Relaxed structures from a DFT study of Si2 adsorbed on Si-terminated Mo3Si(110)

They can include metastable forms and reference structures, such as a clean host or a free molecule. Learned potentials proposed many of the starting structures, and made any amorphous part.

A slab (Mo48Si26), relaxed in rev-vdW-DF2 with the first 32 atoms held:
74
Lattice="11.9807 0 0 -3.9936 11.2955 0 0 0 22.5" pbc="T T F"
Si 5.99 0 6
Si 9.984 1.412 6
Si 1.997 2.824 6
Si 5.99 4.236 6
Si -1.997 5.648 6
Si 1.997 7.06 6
Si 5.99 8.472 6
Si -1.997 9.884 6
Mo 0.499 0.706 6.865
Mo 3.494 0.706 6.865
Mo -0.499 3.53 6.865
Mo 8.486 3.53 6.865
Mo 4.493 6.354 6.865
Mo 7.488 6.354 6.865
Mo 0.499 9.178 6.865
Mo 3.494 9.178 6.865
Mo 7.987 0.706 7.729
Mo 5.99 2.118 7.729
Mo 3.994 3.53 7.729
Mo 1.997 4.942 7.729
Mo 0 6.354 7.729
Mo -1.997 7.766 7.729
Mo 7.987 9.178 7.729
Mo 5.99 10.589 7.729
Mo 1.498 2.118 8.594
Mo 10.483 2.118 8.594
Mo 6.489 4.942 8.594
Mo 9.485 4.942 8.594
Mo 2.496 7.766 8.594
Mo 5.491 7.766 8.594
Mo -1.498 10.589 8.594
Mo 1.498 10.589 8.594
Si 0.007 0.018 9.446
Si 3.982 1.408 9.44
Si 7.997 2.831 9.439
Si -0.005 4.225 9.434
Si 3.998 5.658 9.434
Si 7.977 7.053 9.439
Si 0.011 8.475 9.44
Si 3.986 9.865 9.445
Mo 9.414 0.633 10.319
Mo 6.527 0.769 10.291
Mo 2.55 3.618 10.319
Mo 1.444 6.266 10.319
Mo -2.533 9.114 10.291
Mo 6.56 9.251 10.319
Mo 5.446 3.448 10.357
Mo -1.452 6.435 10.358
Mo 9.995 3.528 11.13
Mo 7.987 4.942 11.118
Mo 5.979 6.356 11.13
Mo 2.005 0.713 11.165
Mo 0.013 2.128 11.161
Mo 3.98 7.756 11.161
Mo 1.988 9.171 11.165
Mo 0 10.589 11.161
Mo 4.433 2.037 12.102
Mo 7.549 2.15 12.103
Mo 0.464 4.887 12.107
Mo 3.53 4.996 12.107
Mo 8.427 7.735 12.101
Mo -0.439 7.846 12.103
Mo 4.441 10.523 12.096
Mo 7.541 10.656 12.095
Si 6.034 0.062 12.685
Si 9.966 1.333 12.688
Si 2.042 2.893 12.698
Si 1.952 6.99 12.699
Si 6.009 8.549 12.688
Si -2.039 9.822 12.685
Si 5.936 4.168 12.788
Si -1.943 5.716 12.788
Si 8.634 3.864 13.581
Si 7.337 6.022 13.578

A slab (Mo48Si26), relaxed in rev-vdW-DF2 with the first 32 atoms held:
74
Lattice="11.9807 0 0 -3.9936 11.2955 0 0 0 22.5" pbc="T T F"
Si 5.99 0 6
Si 9.984 1.412 6
Si 1.997 2.824 6
Si 5.99 4.236 6
Si -1.997 5.648 6
Si 1.997 7.06 6
Si 5.99 8.472 6
Si -1.997 9.884 6
Mo 0.499 0.706 6.865
Mo 3.494 0.706 6.865
Mo -0.499 3.53 6.865
Mo 8.486 3.53 6.865
Mo 4.493 6.354 6.865
Mo 7.488 6.354 6.865
Mo 0.499 9.178 6.865
Mo 3.494 9.178 6.865
Mo 7.987 0.706 7.729
Mo 5.99 2.118 7.729
Mo 3.994 3.53 7.729
Mo 1.997 4.942 7.729
Mo 0 6.354 7.729
Mo -1.997 7.766 7.729
Mo 7.987 9.178 7.729
Mo 5.99 10.589 7.729
Mo 1.498 2.118 8.594
Mo 10.483 2.118 8.594
Mo 6.489 4.942 8.594
Mo 9.485 4.942 8.594
Mo 2.496 7.766 8.594
Mo 5.491 7.766 8.594
Mo -1.498 10.589 8.594
Mo 1.498 10.589 8.594
Si 0.007 0.018 9.44
Si 3.995 1.413 9.445
Si 7.992 2.831 9.413
Si -0.004 4.225 9.434
Si 4.008 5.66 9.44
Si 7.979 7.052 9.434
Si 0.008 8.483 9.429
Si 3.994 9.885 9.445
Mo 9.431 0.633 10.337
Mo 6.538 0.776 10.309
Mo 5.44 3.455 10.337
Mo 2.558 3.61 10.314
Mo 1.438 6.267 10.323
Mo -1.431 6.448 10.321
Mo -2.559 9.093 10.323
Mo 6.544 9.263 10.314
Mo 10.002 3.547 11.14
Mo 7.997 4.965 11.14
Mo 1.987 9.165 11.149
Mo -0.009 10.577 11.149
Mo 1.995 0.703 11.165
Mo 0.012 2.136 11.166
Mo 6.003 6.372 11.166
Mo 3.99 7.763 11.165
Mo 7.593 2.266 12.035
Mo 4.435 1.982 12.131
Mo 0.462 4.875 12.113
Mo 3.555 5.009 12.092
Mo 8.435 7.708 12.113
Mo -0.453 7.832 12.113
Mo 4.383 10.49 12.132
Mo 7.531 10.669 12.092
Si 6.027 0.052 12.705
Si 9.949 1.372 12.737
Si 2.069 2.89 12.702
Si 5.964 4.19 12.737
Si -1.948 5.718 12.688
Si 1.954 6.989 12.692
Si 6.028 8.562 12.702
Si -2.049 9.82 12.692
Si 8.028 0.736 14.22
Si 6.004 2.167 14.22
